Relaxed structures: Fm-3m Ag(111) on Pmn21 Ag3AsS4(010)

14 cells of Ag(111) on 2 of Ag3AsS4(010), with [2-31] along [100]; the film is strained by +1.1% and −0.9% in the plane and +0.1% along its normal. The learned potential PET-MAD placed the film on the substrate, for up to three pairs of terminations. DFT then relaxed up to 6 Å on each side of the interface, with the rest of the substrate held and the rest of the film rigid, and the same atoms of each slab alone.

The interface (Ag118As16S64), relaxed in r2SCAN+rVV10:
198
Lattice="0 7.7247 0 -13.1156 0 0 0 0 51.2" pbc="T T F"
S -7.006 2.111 6.85
S -0.448 2.111 6.85
S -7.008 5.625 6.861
S -0.451 5.625 6.861
Ag -9.213 1.764 7.813
Ag -2.655 1.764 7.813
Ag -9.219 5.954 7.82
Ag -2.661 5.954 7.82
S -10.706 3.859 7.917
S -4.148 3.859 7.917
As -12.898 3.866 7.978
As -6.34 3.866 7.978
Ag -6.728 0.009 8.27
Ag -0.17 0.009 8.27
S -10.635 0.001 8.789
S -4.078 0.001 8.789
S -7.22 3.863 10.017
S -0.662 3.863 10.017
Ag -9.827 3.86 10.324
Ag -3.269 3.86 10.324
S -7.457 7.723 10.719
S -0.9 7.723 10.719
As -9.646 0 10.752
As -3.088 0 10.752
Ag -12.779 2.116 11.516
Ag -6.221 2.116 11.516
Ag -12.779 5.609 11.516
Ag -6.221 5.609 11.516
S -10.326 1.781 11.822
S -3.768 1.781 11.822
S -10.326 5.944 11.822
S -3.768 5.944 11.822
S -7.047 2.081 13.949
S -0.49 2.081 13.949
S -7.047 5.644 13.949
S -0.49 5.644 13.949
Ag -9.5 1.747 14.255
Ag -2.942 1.747 14.255
Ag -9.5 5.978 14.255
Ag -2.942 5.978 14.255
As -12.928 3.862 15.051
S -10.744 3.862 15.057
As -6.37 3.862 15.051
S -4.186 3.862 15.057
Ag -6.582 0 15.311
Ag -0.025 0 15.311
S -10.563 0 15.694
S -4.005 0 15.694
S -7.284 3.862 17.043
S -0.726 3.862 17.043
Ag -9.861 3.862 17.426
Ag -3.303 3.862 17.426
As -9.649 0 17.686
S -7.465 0 17.68
As -3.091 0 17.686
S -0.907 0 17.68
Ag -12.779 2.116 18.482
Ag -6.221 2.116 18.482
Ag -12.779 5.609 18.482
Ag -6.221 5.609 18.482
S -10.326 1.781 18.788
S -3.768 1.781 18.788
S -10.326 5.944 18.788
S -3.768 5.944 18.788
S -7.047 2.081 20.915
S -0.49 2.081 20.915
S -7.047 5.644 20.915
S -0.49 5.644 20.915
Ag -9.5 1.747 21.221
Ag -2.942 1.747 21.221
Ag -9.5 5.978 21.221
Ag -2.942 5.978 21.221
As -12.928 3.862 22.018
S -10.744 3.862 22.023
As -6.37 3.862 22.018
S -4.186 3.862 22.023
Ag -6.582 0 22.278
Ag -0.025 0 22.278
S -10.563 0 22.66
S -4.005 0 22.66
S -7.284 3.862 24.01
S -0.726 3.862 24.01
Ag -9.861 3.862 24.392
Ag -3.303 3.862 24.392
S -7.465 0 24.647
S -0.907 0 24.647
As -9.649 0 24.652
As -3.091 0 24.652
Ag -12.779 2.116 25.449
Ag -6.221 2.116 25.449
Ag -12.779 5.609 25.449
Ag -6.221 5.609 25.449
S -10.326 1.781 25.755
S -3.768 1.781 25.755
S -10.326 5.944 25.755
S -3.768 5.944 25.755
S -7.047 2.081 27.882
S -0.49 2.081 27.882
S -7.047 5.644 27.882
S -0.49 5.644 27.882
Ag -2.946 2.209 28.106
Ag -2.942 6.14 28.149
Ag -9.513 1.828 28.185
Ag -9.503 5.824 28.156
As -12.965 3.863 29.004
As -6.4 3.864 29.016
S -10.775 3.843 29.133
S -4.22 4.084 29.128
Ag -6.232 7.702 29.116
Ag -0.017 0.003 29.25
S -3.772 0.292 29.528
S -10.547 7.668 29.491
S -0.866 3.943 30.961
S -7.222 3.759 31.072
S -7.464 0.043 31.374
Ag -9.739 3.479 31.421
Ag -3.432 3.487 31.419
As -2.999 7.26 31.486
As -9.677 7.574 31.488
S -0.767 7.698 31.647
Ag -6.191 1.932 32.582
Ag -0.111 2.237 32.643
Ag -12.891 5.513 32.633
S -10.237 5.688 32.65
Ag -6.649 5.802 32.594
S -3.659 1.378 32.782
S -10.561 1.516 32.757
S -4.262 5.18 33.187
Ag -1.986 1.556 34.867
Ag -7.7 2.666 34.917
Ag -10.483 3.263 34.943
Ag -8.602 5.431 34.853
Ag -1.084 6.522 34.941
Ag -3.9 7.087 34.945
Ag -6.745 7.649 34.873
Ag -9.522 0.487 34.976
Ag -12.348 1.007 34.991
Ag -0.127 3.793 34.952
Ag -2.876 4.259 35.012
Ag -11.417 6.012 35.004
Ag -4.881 2.1 35.052
Ag -5.87 4.781 35.07
Ag -0.815 0.432 37.284
Ag -3.605 0.965 37.287
Ag -6.443 1.523 37.3
Ag -9.248 2.097 37.307
Ag -12.046 2.645 37.318
Ag -1.74 3.171 37.302
Ag -4.544 3.737 37.345
Ag -7.401 4.295 37.307
Ag -10.18 4.843 37.292
Ag -12.994 5.406 37.312
Ag -2.685 5.957 37.306
Ag -5.499 6.516 37.298
Ag -8.309 7.05 37.259
Ag -11.105 7.609 37.31
Ag -5.194 0.413 39.649
Ag -8.005 0.965 39.649
Ag -10.815 1.516 39.649
Ag -0.51 2.068 39.649
Ag -3.321 2.62 39.649
Ag -6.131 3.172 39.649
Ag -8.942 3.723 39.649
Ag -11.752 4.275 39.649
Ag -1.447 4.827 39.649
Ag -4.257 5.379 39.649
Ag -7.068 5.93 39.649
Ag -9.879 6.482 39.649
Ag -12.689 7.034 39.649
Ag -2.384 7.586 39.649
Ag -9.571 0.403 41.998
Ag -12.382 0.955 41.998
Ag -2.077 1.506 41.998
Ag -4.887 2.058 41.998
Ag -7.698 2.61 41.998
Ag -10.508 3.161 41.998
Ag -0.203 3.713 41.998
Ag -3.014 4.265 41.998
Ag -5.824 4.817 41.998
Ag -8.634 5.369 41.998
Ag -11.445 5.92 41.998
Ag -1.14 6.472 41.998
Ag -3.95 7.024 41.998
Ag -6.761 7.576 41.998
Ag -0.831 0.4 44.356
Ag -3.642 0.952 44.356
Ag -6.452 1.503 44.356
Ag -9.263 2.055 44.356
Ag -12.073 2.607 44.356
Ag -1.768 3.159 44.356
Ag -4.578 3.71 44.356
Ag -7.389 4.262 44.356
Ag -10.199 4.814 44.356
Ag -13.01 5.366 44.356
Ag -2.705 5.917 44.356
Ag -5.515 6.469 44.356
Ag -8.326 7.021 44.356
Ag -11.136 7.573 44.356

The strained slab of Fm-3m Ag(111) alone (Ag70), relaxed in r2SCAN+rVV10:
70
Lattice="0 7.7247 0 -13.1156 0 0 0 0 23.04" pbc="T T F"
Ag -9.543 0.452 6.818
Ag -12.354 1.003 6.818
Ag -2.051 1.552 6.814
Ag -4.858 2.101 6.82
Ag -7.672 2.658 6.814
Ag -10.481 3.211 6.817
Ag -0.175 3.761 6.815
Ag -2.988 4.31 6.82
Ag -5.794 4.859 6.822
Ag -8.607 5.418 6.813
Ag -11.419 5.97 6.819
Ag -1.116 6.519 6.815
Ag -3.925 7.066 6.818
Ag -6.732 7.62 6.816
Ag -0.81 0.429 9.175
Ag -3.619 0.981 9.176
Ag -6.434 1.533 9.176
Ag -9.242 2.086 9.178
Ag -12.053 2.638 9.176
Ag -1.747 3.185 9.175
Ag -4.557 3.741 9.179
Ag -7.37 4.293 9.178
Ag -10.178 4.846 9.176
Ag -12.992 5.394 9.177
Ag -2.686 5.947 9.176
Ag -5.495 6.502 9.174
Ag -8.304 7.049 9.174
Ag -11.115 7.604 9.179
Ag -5.197 0.406 11.52
Ag -8.008 0.958 11.52
Ag -10.818 1.51 11.52
Ag -0.513 2.062 11.52
Ag -3.323 2.613 11.52
Ag -6.134 3.165 11.52
Ag -8.944 3.717 11.52
Ag -11.755 4.269 11.52
Ag -1.45 4.82 11.52
Ag -4.26 5.372 11.52
Ag -7.071 5.924 11.52
Ag -9.881 6.476 11.52
Ag -12.692 7.027 11.52
Ag -2.387 7.579 11.52
Ag -9.574 0.396 13.869
Ag -12.384 0.948 13.869
Ag -2.079 1.5 13.869
Ag -4.89 2.051 13.869
Ag -7.7 2.603 13.869
Ag -10.511 3.155 13.869
Ag -0.206 3.707 13.869
Ag -3.016 4.259 13.869
Ag -5.827 4.81 13.869
Ag -8.637 5.362 13.869
Ag -11.448 5.914 13.869
Ag -1.142 6.466 13.869
Ag -3.953 7.017 13.869
Ag -6.763 7.569 13.869
Ag -0.834 0.393 16.227
Ag -3.644 0.945 16.227
Ag -6.455 1.497 16.227
Ag -9.265 2.049 16.227
Ag -12.076 2.6 16.227
Ag -1.771 3.152 16.227
Ag -4.581 3.704 16.227
Ag -7.392 4.256 16.227
Ag -10.202 4.807 16.227
Ag -13.013 5.359 16.227
Ag -2.708 5.911 16.227
Ag -5.518 6.463 16.227
Ag -8.328 7.014 16.227
Ag -11.139 7.566 16.227
